Relaxed structures: YPbPS

In YPbPS, every S atom was replaced by O, Se or Te. Each began in the structure of YPbPS, and the atoms and the lattice relaxed within its symmetry.

YPbPSe (P4/mmm), held on the lattice of YPbPS, relaxed in PBE (VASP):
{"group": "P4/mmm", "cell": {"a": 4.109, "c": 5.842}, "sites": [["P", "1c", 0.5, 0.5, 0], ["Pb", "1d", 0.5, 0.5, 0.5], ["Se", "1b", 0, 0, 0.5], ["Y", "1a", 0, 0, 0]]}
